Relaxed structures from a DFT study of Ti on Mo's site in free-standing monolayer 2H-MoSe2

They can include metastable forms and reference structures, such as a clean host or a free molecule. Learned potentials proposed many of the starting structures, and made any amorphous part.

A slab (Mo35Se72Ti, charge +1, net moment 1 μB), relaxed in HSE06:
108
Lattice="19.6876 0 0 -9.8438 17.05 0 0 0 19" pbc="T T F"
Se 6.569 1.896 7.849
Se 9.844 1.897 7.845
Se 13.118 1.896 7.847
Se 4.927 4.741 7.848
Se 8.205 4.737 7.849
Se 11.482 4.737 7.848
Se 14.761 4.741 7.847
Se -1.647 4.775 7.831
Se 1.648 4.775 7.831
Se -3.285 7.586 7.847
Se 3.285 7.585 7.848
Se 6.564 7.576 7.846
Se 9.844 7.576 7.849
Se 13.123 7.577 7.845
Se -4.917 10.412 7.848
Se -1.638 10.42 7.846
Se 1.639 10.42 7.846
Se 4.918 10.412 7.847
Se 8.201 10.412 7.847
Se 11.485 10.413 7.848
Se -6.531 13.235 7.83
Se 6.533 13.235 7.829
Se 0 13.259 7.846
Se 3.272 13.255 7.849
Se -4.883 16.089 7.83
Se -1.632 16.102 7.847
Se 1.632 16.102 7.847
Se 4.886 16.089 7.83
Se 0.001 1.935 7.869
Se 3.283 1.893 7.864
Se 16.406 1.895 7.86
Se 0 7.589 7.85
Se -3.272 13.256 7.851
Se 9.846 13.26 7.862
Se -8.163 16.08 7.868
Se 8.17 16.081 7.868
Mo 9.844 0.005 9.499
Mo 4.931 2.847 9.501
Mo 8.207 2.841 9.5
Mo 11.481 2.841 9.499
Mo 14.758 2.846 9.499
Mo -1.659 2.921 9.499
Mo 1.657 2.923 9.5
Mo -3.285 5.693 9.499
Mo 0.001 5.691 9.5
Mo 3.285 5.692 9.5
Mo 6.564 5.686 9.5
Mo 9.844 5.683 9.5
Mo 13.124 5.687 9.499
Mo -1.643 8.531 9.5
Mo 1.644 8.531 9.5
Mo 4.926 8.523 9.5
Mo 8.201 8.522 9.5
Mo 11.487 8.522 9.5
Mo 14.762 8.523 9.499
Mo -6.556 11.36 9.5
Mo -3.277 11.361 9.5
Mo 0 11.367 9.5
Mo 3.278 11.361 9.499
Mo 6.557 11.359 9.499
Mo 9.843 11.356 9.499
Mo -8.14 14.151 9.5
Mo -4.916 14.205 9.5
Mo -1.633 14.208 9.5
Mo 1.635 14.208 9.499
Mo 4.916 14.204 9.498
Mo 8.141 14.154 9.499
Ti -9.84 17.048 9.499
Mo -6.48 17.023 9.501
Mo -3.272 17.047 9.5
Mo 3.272 17.048 9.498
Mo 6.486 17.026 9.498
Se 0.001 1.935 11.13
Se 3.283 1.893 11.137
Se 16.406 1.895 11.137
Se 0 7.589 11.149
Se -3.271 13.256 11.149
Se 3.272 13.256 11.148
Se 9.845 13.26 11.136
Se -8.164 16.08 11.131
Se 8.169 16.081 11.129
Se 6.57 1.896 11.152
Se 9.845 1.897 11.153
Se 13.119 1.896 11.15
Se 4.927 4.741 11.153
Se 8.205 4.737 11.151
Se 11.483 4.737 11.15
Se 14.761 4.741 11.151
Se -1.648 4.775 11.168
Se 1.647 4.775 11.169
Se -3.285 7.585 11.152
Se 3.285 7.585 11.152
Se 6.565 7.577 11.154
Se 9.844 7.576 11.15
Se 13.123 7.577 11.154
Se -4.917 10.412 11.152
Se -1.638 10.42 11.153
Se 1.639 10.421 11.153
Se 4.918 10.412 11.152
Se 8.201 10.413 11.152
Se 11.485 10.413 11.151
Se -6.532 13.235 11.17
Se 6.533 13.236 11.168
Se 0.001 13.259 11.153
Se -4.883 16.089 11.171
Se -1.631 16.102 11.152
Se 1.633 16.103 11.151
Se 4.886 16.089 11.166

A slab (Mo35Se72Ti, net moment 2 μB), relaxed in HSE06:
108
Lattice="19.6876 0 0 -9.8438 17.05 0 0 0 19" pbc="T T F"
Se 3.292 1.9 7.841
Se 9.843 1.895 7.849
Se 8.205 4.737 7.849
Se 14.764 4.739 7.848
Se -1.643 4.774 7.834
Se -3.282 7.585 7.85
Se 0.003 7.586 7.849
Se 3.282 7.582 7.846
Se 6.563 7.577 7.849
Se 13.125 7.577 7.848
Se -1.638 10.421 7.847
Se 1.638 10.419 7.848
Se 4.916 10.411 7.849
Se 11.486 10.416 7.849
Se -6.531 13.24 7.834
Se 6.53 13.237 7.831
Se -3.272 13.26 7.85
Se -0.001 13.259 7.848
Se -1.636 16.101 7.846
Se 1.631 16.101 7.849
Se 4.885 16.087 7.831
Se -0.003 1.928 7.855
Se 6.568 1.895 7.852
Se 13.123 1.894 7.85
Se 16.414 1.893 7.868
Se 1.649 4.746 7.852
Se 4.925 4.741 7.851
Se 11.484 4.736 7.851
Se 9.844 7.577 7.851
Se -4.916 10.415 7.85
Se 8.202 10.417 7.85
Se 3.27 13.254 7.851
Se 9.847 13.268 7.868
Se -8.175 16.083 7.855
Se -4.909 16.104 7.852
Se 8.175 16.086 7.88
Ti 0.044 0.024 9.5
Mo 3.31 0.023 9.5
Mo 9.841 0 9.5
Mo 4.926 2.844 9.5
Mo 8.207 2.844 9.5
Mo 11.483 2.84 9.5
Mo 14.761 2.847 9.5
Mo -1.639 2.918 9.5
Mo 1.675 2.854 9.5
Mo -3.283 5.691 9.5
Mo -0.004 5.694 9.5
Mo 3.285 5.698 9.5
Mo 6.567 5.685 9.5
Mo 9.844 5.683 9.5
Mo 13.126 5.686 9.5
Mo -4.923 8.524 9.5
Mo -1.639 8.531 9.5
Mo 1.644 8.529 9.5
Mo 4.921 8.522 9.5
Mo 8.201 8.525 9.5
Mo 11.487 8.524 9.5
Mo -6.557 11.361 9.5
Mo -3.275 11.365 9.5
Mo 0 11.366 9.5
Mo 3.276 11.361 9.5
Mo 6.553 11.36 9.5
Mo 9.846 11.359 9.5
Mo -8.136 14.171 9.5
Mo -4.914 14.199 9.5
Mo -1.635 14.209 9.5
Mo 1.634 14.207 9.5
Mo 4.912 14.202 9.5
Mo 8.136 14.154 9.5
Mo -3.266 17.046 9.5
Mo 3.271 17.044 9.5
Mo 6.483 17.019 9.5
Se -0.003 1.928 11.145
Se 6.568 1.895 11.149
Se 13.123 1.894 11.15
Se 16.414 1.893 11.133
Se 1.649 4.746 11.148
Se 4.925 4.741 11.149
Se 11.484 4.736 11.149
Se 9.844 7.577 11.149
Se 8.202 10.417 11.15
Se 3.27 13.254 11.149
Se 9.847 13.268 11.132
Se -8.175 16.083 11.145
Se -4.909 16.104 11.149
Se 8.175 16.086 11.12
Se 3.292 1.9 11.159
Se 9.843 1.895 11.151
Se 8.205 4.737 11.151
Se 14.764 4.739 11.152
Se -1.643 4.774 11.166
Se -3.282 7.585 11.15
Se 0.003 7.586 11.151
Se 3.282 7.582 11.154
Se 6.563 7.577 11.151
Se 13.125 7.577 11.152
Se -4.916 10.415 11.15
Se -1.638 10.421 11.153
Se 1.638 10.419 11.152
Se 4.916 10.411 11.151
Se 11.486 10.416 11.152
Se -6.531 13.24 11.167
Se 6.53 13.237 11.169
Se -3.272 13.259 11.151
Se -0.001 13.259 11.152
Se -1.636 16.101 11.154
Se 1.631 16.101 11.151
Se 4.885 16.087 11.169

A slab (Mo35Se72Ti), relaxed in HSE06:
108
Lattice="19.6876 0 0 -9.8438 17.05 0 0 0 19" pbc="T T F"
Se 3.301 1.9 7.839
Se 6.572 1.896 7.85
Se 9.847 1.894 7.848
Se 13.133 1.893 7.848
Se 8.208 4.736 7.848
Se 14.771 4.73 7.848
Se -1.638 4.786 7.825
Se 0.004 7.591 7.849
Se 3.284 7.587 7.843
Se 9.846 7.573 7.848
Se 13.127 7.575 7.848
Se -4.922 10.422 7.847
Se -1.644 10.425 7.847
Se 1.637 10.422 7.849
Se 4.915 10.413 7.843
Se 11.488 10.41 7.85
Se 9.849 13.241 7.839
Se -0.006 13.261 7.847
Se 3.272 13.251 7.848
Se -8.198 16.1 7.804
Se -1.643 16.102 7.847
Se 4.879 16.075 7.825
Se 0.008 1.931 7.882
Se 16.441 1.874 7.878
Se 4.927 4.743 7.851
Se 11.49 4.733 7.852
Se 1.654 4.753 7.851
Se -3.284 7.586 7.852
Se 6.564 7.577 7.85
Se 8.2 10.411 7.851
Se 6.554 13.24 7.851
Se -6.572 13.261 7.855
Se -3.287 13.264 7.85
Se -4.926 16.11 7.855
Se 1.632 16.101 7.852
Se 8.176 16.077 7.881
Mo 3.283 0.03 9.5
Mo 6.569 0.001 9.5
Mo 9.839 0.001 9.499
Mo 4.931 2.844 9.5
Mo 8.212 2.845 9.5
Mo 11.491 2.834 9.499
Mo 14.773 2.837 9.5
Mo -1.612 2.944 9.5
Mo 1.692 2.859 9.5
Mo -3.278 5.684 9.5
Mo -0.006 5.699 9.5
Mo 3.289 5.705 9.5
Mo 6.569 5.683 9.499
Mo 9.847 5.681 9.499
Mo 13.135 5.681 9.499
Mo -4.926 8.528 9.499
Mo -1.639 8.535 9.499
Mo 1.645 8.53 9.499
Mo 4.919 8.527 9.499
Mo 8.206 8.519 9.499
Mo 11.486 8.516 9.499
Mo 6.547 11.349 9.499
Mo -6.56 11.36 9.5
Mo -3.283 11.368 9.499
Mo -0.005 11.369 9.499
Mo 3.279 11.361 9.499
Mo 9.846 11.358 9.5
Mo -4.927 14.211 9.5
Mo -1.643 14.209 9.5
Mo 1.633 14.202 9.499
Mo 4.905 14.205 9.5
Mo 8.214 14.155 9.5
Mo 11.459 14.191 9.5
Ti -9.739 16.989 9.5
Mo 3.282 17.047 9.5
Mo 6.488 16.974 9.5
Se 0.008 1.931 11.118
Se 6.572 1.896 11.149
Se 16.441 1.874 11.122
Se 4.928 4.743 11.148
Se 11.489 4.733 11.147
Se 1.654 4.754 11.148
Se -3.284 7.586 11.146
Se 6.564 7.577 11.148
Se 1.637 10.422 11.15
Se 8.2 10.411 11.148
Se 11.488 10.41 11.149
Se 6.554 13.24 11.148
Se -6.571 13.261 11.145
Se -3.287 13.264 11.149
Se -4.926 16.11 11.145
Se 1.632 16.101 11.146
Se 8.176 16.077 11.118
Se 3.301 1.9 11.161
Se 9.847 1.894 11.151
Se 13.133 1.893 11.151
Se 8.208 4.737 11.151
Se 14.771 4.73 11.151
Se -1.638 4.787 11.175
Se 0.004 7.591 11.151
Se 3.284 7.587 11.156
Se 9.846 7.573 11.151
Se 13.127 7.575 11.151
Se -4.922 10.421 11.152
Se -1.643 10.425 11.152
Se 4.915 10.413 11.155
Se 9.849 13.241 11.161
Se -0.006 13.261 11.152
Se 3.271 13.251 11.15
Se -8.198 16.1 11.196
Se -1.643 16.102 11.152
Se 4.879 16.075 11.174

A slab (Mo35Se72Ti), relaxed in HSE06:
108
Lattice="19.6876 0 0 -9.8438 17.05 0 0 0 19" pbc="T T F"
Se 3.292 1.9 7.841
Se 9.843 1.895 7.849
Se 8.205 4.737 7.849
Se 14.764 4.739 7.849
Se -1.643 4.774 7.834
Se -3.282 7.585 7.85
Se 0.003 7.586 7.849
Se 3.282 7.583 7.846
Se 6.563 7.577 7.849
Se 13.125 7.577 7.848
Se -4.916 10.415 7.85
Se -1.638 10.421 7.847
Se 1.638 10.419 7.848
Se 4.916 10.411 7.849
Se 11.487 10.416 7.849
Se -6.531 13.24 7.834
Se 6.53 13.237 7.831
Se -3.272 13.259 7.849
Se -0.001 13.259 7.848
Se -1.636 16.101 7.846
Se 1.631 16.101 7.849
Se 4.885 16.087 7.831
Se -0.003 1.929 7.855
Se 6.568 1.894 7.851
Se 13.123 1.894 7.85
Se 16.414 1.894 7.867
Se 1.649 4.747 7.851
Se 4.925 4.741 7.851
Se 11.484 4.736 7.851
Se 9.844 7.577 7.851
Se 8.202 10.417 7.85
Se 3.27 13.255 7.851
Se 9.847 13.268 7.867
Se -8.174 16.082 7.856
Se -4.908 16.104 7.851
Se 8.177 16.088 7.881
Ti 0.043 0.024 9.5
Mo 3.311 0.022 9.5
Mo 9.841 0 9.5
Mo 4.926 2.844 9.5
Mo 8.207 2.844 9.5
Mo 11.484 2.84 9.5
Mo 14.762 2.847 9.5
Mo -1.64 2.917 9.5
Mo 1.675 2.855 9.5
Mo -3.284 5.691 9.5
Mo -0.004 5.695 9.5
Mo 3.286 5.698 9.5
Mo 6.567 5.685 9.5
Mo 9.844 5.683 9.5
Mo 13.126 5.686 9.5
Mo -4.923 8.524 9.5
Mo -1.639 8.531 9.5
Mo 1.644 8.529 9.5
Mo 4.921 8.523 9.5
Mo 8.201 8.525 9.5
Mo 11.487 8.524 9.5
Mo -6.556 11.36 9.5
Mo -3.275 11.365 9.5
Mo 0 11.366 9.5
Mo 3.277 11.361 9.5
Mo 6.553 11.36 9.5
Mo 9.847 11.36 9.5
Mo -8.137 14.17 9.5
Mo -4.913 14.199 9.5
Mo -1.635 14.209 9.5
Mo 1.634 14.207 9.5
Mo 4.912 14.202 9.5
Mo 8.138 14.153 9.5
Mo -3.266 17.046 9.5
Mo 3.271 17.044 9.5
Mo 6.482 17.021 9.5
Se -0.003 1.93 11.144
Se 6.568 1.895 11.148
Se 13.123 1.894 11.15
Se 16.414 1.894 11.133
Se 1.649 4.747 11.148
Se 4.925 4.741 11.148
Se 11.484 4.736 11.149
Se 9.844 7.577 11.149
Se 8.202 10.417 11.15
Se 3.27 13.254 11.149
Se 9.847 13.268 11.133
Se -8.174 16.083 11.144
Se -4.908 16.104 11.148
Se 8.178 16.087 11.119
Se 3.292 1.9 11.158
Se 9.843 1.895 11.151
Se 8.205 4.737 11.151
Se 14.764 4.739 11.152
Se -1.643 4.774 11.166
Se -3.282 7.585 11.15
Se 0.003 7.586 11.151
Se 3.282 7.583 11.154
Se 6.563 7.577 11.151
Se 13.125 7.577 11.152
Se -4.916 10.415 11.15
Se -1.638 10.421 11.153
Se 1.638 10.419 11.152
Se 4.916 10.411 11.151
Se 11.487 10.416 11.151
Se -6.531 13.24 11.166
Se 6.53 13.237 11.169
Se -3.272 13.259 11.151
Se -0.001 13.259 11.152
Se -1.636 16.101 11.154
Se 1.631 16.101 11.151
Se 4.885 16.087 11.169

A slab (Mo35Se72Ti, charge +2, net moment 2 μB), relaxed in HSE06:
108
Lattice="19.6876 0 0 -9.8438 17.05 0 0 0 19" pbc="T T F"
Se 6.571 1.894 7.846
Se 9.843 1.894 7.844
Se 13.121 1.897 7.848
Se 4.925 4.739 7.844
Se 8.205 4.739 7.847
Se 11.486 4.735 7.848
Se 14.76 4.738 7.848
Se -1.646 4.777 7.829
Se 1.649 4.773 7.827
Se -3.282 7.583 7.846
Se -0.002 7.587 7.848
Se 3.285 7.586 7.847
Se 6.567 7.575 7.845
Se 9.842 7.575 7.848
Se 13.124 7.579 7.843
Se -4.919 10.411 7.847
Se -1.638 10.422 7.844
Se 1.642 10.419 7.844
Se 4.917 10.412 7.847
Se 8.202 10.416 7.844
Se 11.487 10.412 7.848
Se -6.532 13.238 7.828
Se 6.535 13.235 7.828
Se -0.001 13.257 7.845
Se 3.273 13.258 7.849
Se -4.887 16.087 7.827
Se -1.632 16.104 7.846
Se 1.635 16.101 7.847
Se 4.885 16.087 7.831
Se -0.001 1.935 7.866
Se 3.282 1.896 7.862
Se 16.411 1.891 7.861
Se -3.271 13.255 7.851
Se 9.843 13.26 7.863
Se -8.165 16.08 7.865
Se 8.168 16.084 7.869
Mo 9.847 0.003 9.5
Mo 13.116 0 9.501
Mo 4.934 2.848 9.499
Mo 8.209 2.843 9.5
Mo 11.479 2.838 9.5
Mo 14.764 2.843 9.501
Mo -1.655 2.926 9.5
Mo 1.654 2.924 9.499
Mo -3.286 5.691 9.5
Mo 0.004 5.689 9.5
Mo 3.285 5.691 9.499
Mo 6.56 5.684 9.499
Mo 9.847 5.681 9.5
Mo 13.124 5.69 9.5
Mo -1.643 8.533 9.5
Mo 1.64 8.529 9.5
Mo 4.928 8.521 9.5
Mo 8.201 8.527 9.5
Mo 11.486 8.519 9.5
Mo 14.765 8.52 9.5
Mo -6.556 11.365 9.5
Mo -3.279 11.358 9.5
Mo 0.003 11.365 9.5
Mo 3.277 11.365 9.5
Mo 6.558 11.36 9.5
Mo 9.844 11.353 9.5
Mo -8.14 14.152 9.5
Mo -4.916 14.205 9.5
Mo -1.632 14.21 9.5
Mo 1.633 14.206 9.5
Mo 4.919 14.202 9.501
Mo 8.139 14.156 9.501
Ti -9.836 17.047 9.501
Mo -6.483 17.022 9.5
Mo -3.276 17.045 9.5
Mo 6.482 17.021 9.501
Se -0.001 1.935 11.133
Se 3.282 1.896 11.137
Se 16.412 1.892 11.14
Se 9.843 13.259 11.139
Se -8.164 16.08 11.136
Se 8.169 16.083 11.133
Se 6.57 1.895 11.153
Se 9.842 1.895 11.156
Se 13.12 1.898 11.154
Se 4.925 4.738 11.155
Se 8.205 4.739 11.152
Se 11.485 4.735 11.153
Se 14.76 4.739 11.153
Se -1.646 4.777 11.171
Se 1.649 4.773 11.172
Se -3.282 7.583 11.154
Se -0.001 7.587 11.151
Se 3.285 7.585 11.152
Se 6.566 7.575 11.155
Se 9.842 7.575 11.152
Se 13.124 7.579 11.157
Se -4.919 10.411 11.154
Se -1.638 10.422 11.156
Se 1.642 10.419 11.156
Se 4.917 10.412 11.153
Se 8.202 10.415 11.156
Se 11.488 10.412 11.153
Se -6.532 13.238 11.173
Se 6.535 13.235 11.173
Se -3.27 13.255 11.15
Se -0.001 13.257 11.156
Se 3.273 13.258 11.152
Se -4.887 16.088 11.173
Se -1.633 16.104 11.154
Se 1.634 16.1 11.155
Se 4.884 16.087 11.172

A slab (Mo35Se72Ti, charge -1, net moment 1 μB), relaxed in r2SCAN+rVV10:
108
Lattice="19.822 0 0 -9.911 17.1663 0 0 0 19" pbc="T T F"
Se 3.308 1.906 7.841
Se 6.609 1.905 7.845
Se 9.912 1.905 7.843
Se 13.219 1.904 7.844
Se -1.65 4.804 7.829
Se 1.659 4.784 7.84
Se 4.955 4.771 7.845
Se 8.26 4.768 7.844
Se 11.566 4.767 7.846
Se 14.871 4.766 7.844
Se -3.303 7.637 7.844
Se 0.003 7.64 7.842
Se 3.304 7.636 7.84
Se 6.607 7.63 7.844
Se 9.912 7.629 7.844
Se 13.217 7.629 7.843
Se -4.951 10.49 7.841
Se -1.65 10.493 7.841
Se 1.65 10.492 7.842
Se 4.95 10.486 7.84
Se 8.257 10.489 7.845
Se 11.566 10.489 7.845
Se -6.601 13.345 7.843
Se -3.3 13.349 7.843
Se -0.001 13.349 7.841
Se 3.296 13.343 7.842
Se 6.597 13.338 7.841
Se 9.914 13.348 7.842
Se -8.242 16.202 7.832
Se -4.947 16.21 7.843
Se -1.649 16.208 7.841
Se 1.646 16.208 7.844
Se 4.926 16.193 7.829
Se 0.003 1.931 7.862
Se 16.538 1.896 7.863
Se 8.24 16.198 7.863
Mo 3.329 0.007 9.5
Mo -1.643 2.933 9.5
Mo 1.678 2.888 9.5
Mo 4.958 2.861 9.5
Mo 8.262 2.86 9.5
Mo 11.566 2.856 9.5
Mo 14.869 2.859 9.5
Mo -3.302 5.731 9.5
Mo 0 5.737 9.5
Mo 3.305 5.738 9.5
Mo 6.609 5.723 9.5
Mo 9.912 5.721 9.5
Mo 13.22 5.722 9.5
Mo -4.954 8.586 9.5
Mo -1.649 8.59 9.5
Mo 1.654 8.589 9.5
Mo 4.952 8.585 9.5
Mo 8.259 8.581 9.5
Mo 11.565 8.58 9.5
Mo -6.597 11.439 9.5
Mo -3.299 11.442 9.5
Mo 0 11.444 9.5
Mo 3.3 11.439 9.5
Mo 6.594 11.435 9.5
Mo 9.912 11.442 9.5
Mo -4.948 14.301 9.5
Mo -1.648 14.302 9.5
Mo 1.647 14.299 9.5
Mo 4.942 14.297 9.5
Mo 8.249 14.269 9.5
Mo 11.569 14.279 9.5
Ti -9.861 17.138 9.499
Mo 6.549 17.122 9.5
Mo -3.294 17.16 9.5
Mo -0.002 17.163 9.5
Mo 3.297 17.16 9.5
Se 0.003 1.931 11.137
Se 16.538 1.896 11.137
Se 8.24 16.198 11.137
Se 3.308 1.906 11.158
Se 6.609 1.905 11.155
Se 9.912 1.905 11.157
Se 13.219 1.904 11.157
Se -1.65 4.803 11.171
Se 1.659 4.783 11.159
Se 4.955 4.771 11.154
Se 8.26 4.768 11.156
Se 11.566 4.767 11.154
Se 14.871 4.766 11.156
Se -3.303 7.637 11.157
Se 0.003 7.64 11.158
Se 3.304 7.636 11.16
Se 6.607 7.629 11.156
Se 9.912 7.629 11.156
Se 13.217 7.629 11.157
Se -4.951 10.49 11.159
Se -1.65 10.493 11.159
Se 1.65 10.491 11.158
Se 4.95 10.486 11.16
Se 8.257 10.489 11.155
Se 11.566 10.489 11.155
Se -6.601 13.345 11.157
Se -3.3 13.349 11.157
Se -0.001 13.349 11.159
Se 3.296 13.343 11.158
Se 6.598 13.338 11.159
Se 9.914 13.348 11.159
Se -8.242 16.203 11.167
Se -4.947 16.21 11.157
Se -1.649 16.209 11.159
Se 1.645 16.208 11.157
Se 4.926 16.193 11.171

A slab (Mo35Se72Ti, charge -1, net moment 1 μB), relaxed in HSE06:
108
Lattice="19.6876 0 0 -9.8438 17.05 0 0 0 19" pbc="T T F"
Se 3.288 1.894 7.848
Se -1.639 4.775 7.832
Se 1.647 4.751 7.847
Se 0.003 7.589 7.849
Se 3.282 7.585 7.846
Se -4.918 10.42 7.848
Se -1.64 10.423 7.848
Se 1.638 10.421 7.849
Se 4.916 10.416 7.847
Se 6.553 13.248 7.848
Se -6.558 13.256 7.849
Se -3.28 13.26 7.85
Se -0.002 13.259 7.848
Se 3.274 13.253 7.85
Se 9.847 13.255 7.849
Se -8.187 16.093 7.835
Se -4.915 16.101 7.849
Se -1.639 16.099 7.848
Se 4.889 16.082 7.833
Se 0.002 1.919 7.869
Se 6.566 1.893 7.851
Se 9.845 1.893 7.85
Se 13.128 1.891 7.851
Se 16.424 1.884 7.874
Se 4.922 4.739 7.852
Se 8.204 4.736 7.85
Se 11.487 4.735 7.853
Se 14.77 4.735 7.851
Se -3.282 7.586 7.851
Se 6.562 7.578 7.851
Se 9.844 7.577 7.851
Se 13.127 7.578 7.85
Se 8.2 10.418 7.852
Se 11.487 10.417 7.852
Se 1.633 16.098 7.851
Se 8.183 16.088 7.87
Mo 3.307 0.01 9.499
Mo 4.927 2.843 9.499
Mo 8.207 2.842 9.499
Mo 11.487 2.837 9.5
Mo 14.765 2.842 9.5
Mo -1.633 2.924 9.5
Mo 1.673 2.869 9.499
Mo -3.279 5.693 9.5
Mo -0.002 5.699 9.5
Mo 3.282 5.7 9.499
Mo 6.564 5.685 9.499
Mo 9.845 5.683 9.5
Mo 13.13 5.684 9.5
Mo -4.921 8.528 9.5
Mo -1.639 8.533 9.5
Mo 1.643 8.531 9.5
Mo 4.919 8.527 9.5
Mo 8.203 8.523 9.5
Mo 11.486 8.521 9.5
Mo -6.553 11.361 9.5
Mo -3.278 11.365 9.5
Mo -0.001 11.367 9.5
Mo 3.277 11.361 9.5
Mo 6.549 11.357 9.5
Mo 9.845 11.362 9.5
Mo -4.916 14.205 9.5
Mo -1.638 14.206 9.5
Mo 1.635 14.202 9.5
Mo 4.907 14.202 9.5
Mo 8.197 14.167 9.5
Mo 11.489 14.181 9.5
Ti -9.792 17.02 9.5
Mo -3.272 17.045 9.499
Mo -0.003 17.048 9.5
Mo 3.274 17.043 9.5
Mo 6.496 17.002 9.5
Se 0.003 1.919 11.13
Se 6.566 1.893 11.147
Se 9.845 1.893 11.149
Se 13.128 1.891 11.15
Se 16.425 1.884 11.127
Se 4.922 4.739 11.147
Se 8.204 4.736 11.149
Se 11.487 4.735 11.147
Se 14.77 4.735 11.149
Se -3.281 7.587 11.149
Se 0.003 7.589 11.15
Se 6.562 7.578 11.148
Se 9.844 7.577 11.149
Se 13.127 7.578 11.149
Se 8.2 10.417 11.147
Se 11.488 10.417 11.148
Se -3.28 13.26 11.149
Se -4.915 16.101 11.15
Se 1.633 16.098 11.149
Se 8.183 16.088 11.131
Se 3.288 1.894 11.15
Se -1.639 4.775 11.167
Se 1.647 4.751 11.151
Se 3.282 7.585 11.153
Se -4.918 10.42 11.151
Se -1.64 10.423 11.151
Se 1.638 10.421 11.151
Se 4.916 10.415 11.153
Se 6.553 13.248 11.152
Se -6.558 13.256 11.15
Se -0.003 13.259 11.151
Se 3.273 13.253 11.15
Se 9.848 13.255 11.151
Se -8.186 16.093 11.164
Se -1.64 16.099 11.151
Se 4.889 16.082 11.168

A slab (Mo35Se72Ti, charge -2), relaxed in r2SCAN+rVV10:
108
Lattice="19.822 0 0 -9.911 17.1663 0 0 0 19" pbc="T T F"
Se 0 1.918 7.848
Se 3.297 1.903 7.849
Se 6.605 1.901 7.845
Se 9.911 1.903 7.844
Se 13.218 1.901 7.846
Se 16.525 1.902 7.85
Se -1.651 4.78 7.838
Se 1.65 4.78 7.838
Se 4.949 4.768 7.845
Se 8.257 4.766 7.845
Se 11.565 4.766 7.845
Se 14.872 4.768 7.845
Se -3.301 7.635 7.841
Se -0.001 7.636 7.842
Se 3.3 7.634 7.842
Se 6.604 7.631 7.845
Se 9.91 7.631 7.845
Se 13.217 7.631 7.844
Se -4.949 10.49 7.841
Se -1.649 10.492 7.841
Se 1.649 10.491 7.841
Se 4.948 10.49 7.841
Se 8.255 10.495 7.846
Se 11.565 10.495 7.846
Se -6.597 13.346 7.839
Se -3.298 13.348 7.842
Se 0 13.348 7.841
Se 3.298 13.348 7.843
Se 6.596 13.346 7.84
Se 9.912 13.358 7.849
Se -8.25 16.206 7.847
Se -4.946 16.205 7.838
Se -1.649 16.206 7.842
Se 1.648 16.206 7.842
Se 4.945 16.205 7.839
Se 8.249 16.206 7.849
Ti 0 -0.001 9.5
Mo -1.663 2.892 9.499
Mo 1.664 2.892 9.499
Mo 4.955 2.86 9.499
Mo 8.259 2.857 9.499
Mo 11.563 2.857 9.499
Mo 14.868 2.86 9.5
Mo -3.3 5.735 9.499
Mo -0.001 5.735 9.499
Mo 3.298 5.734 9.499
Mo 6.604 5.723 9.499
Mo 9.911 5.721 9.499
Mo 13.217 5.723 9.499
Mo -4.951 8.586 9.499
Mo -1.651 8.589 9.499
Mo 1.649 8.589 9.499
Mo 4.949 8.586 9.499
Mo 8.256 8.584 9.499
Mo 11.565 8.584 9.499
Mo -6.594 11.441 9.5
Mo -3.298 11.441 9.499
Mo 0 11.444 9.499
Mo 3.297 11.441 9.5
Mo 6.592 11.441 9.5
Mo 9.91 11.445 9.5
Mo -8.239 14.279 9.5
Mo -4.944 14.299 9.5
Mo -1.647 14.3 9.499
Mo 1.646 14.3 9.5
Mo 4.943 14.298 9.5
Mo 8.24 14.277 9.5
Mo -6.575 17.16 9.5
Mo -3.295 17.155 9.499
Mo -0.001 17.16 9.5
Mo 3.294 17.154 9.5
Mo 6.573 17.159 9.5
Se 3.297 1.903 11.15
Se 0 1.918 11.151
Se 6.605 1.902 11.153
Se 9.911 1.903 11.154
Se 13.217 1.902 11.153
Se 16.525 1.904 11.15
Se -1.651 4.78 11.16
Se 1.65 4.78 11.16
Se 4.949 4.768 11.153
Se 8.257 4.767 11.153
Se 11.565 4.767 11.154
Se 14.872 4.769 11.153
Se -3.301 7.635 11.157
Se -0.001 7.636 11.157
Se 3.3 7.634 11.157
Se 6.604 7.63 11.154
Se 9.91 7.631 11.154
Se 13.217 7.631 11.154
Se -4.949 10.489 11.157
Se -1.65 10.492 11.157
Se 1.649 10.491 11.157
Se 4.948 10.489 11.158
Se 8.255 10.494 11.154
Se 11.566 10.494 11.153
Se -6.596 13.346 11.161
Se -3.298 13.347 11.157
Se 0 13.348 11.158
Se 3.297 13.347 11.157
Se 6.597 13.346 11.161
Se 9.911 13.358 11.152
Se -8.249 16.207 11.153
Se -4.947 16.206 11.161
Se -1.649 16.206 11.157
Se 1.647 16.206 11.158
Se 4.945 16.204 11.162
Se 8.25 16.206 11.152
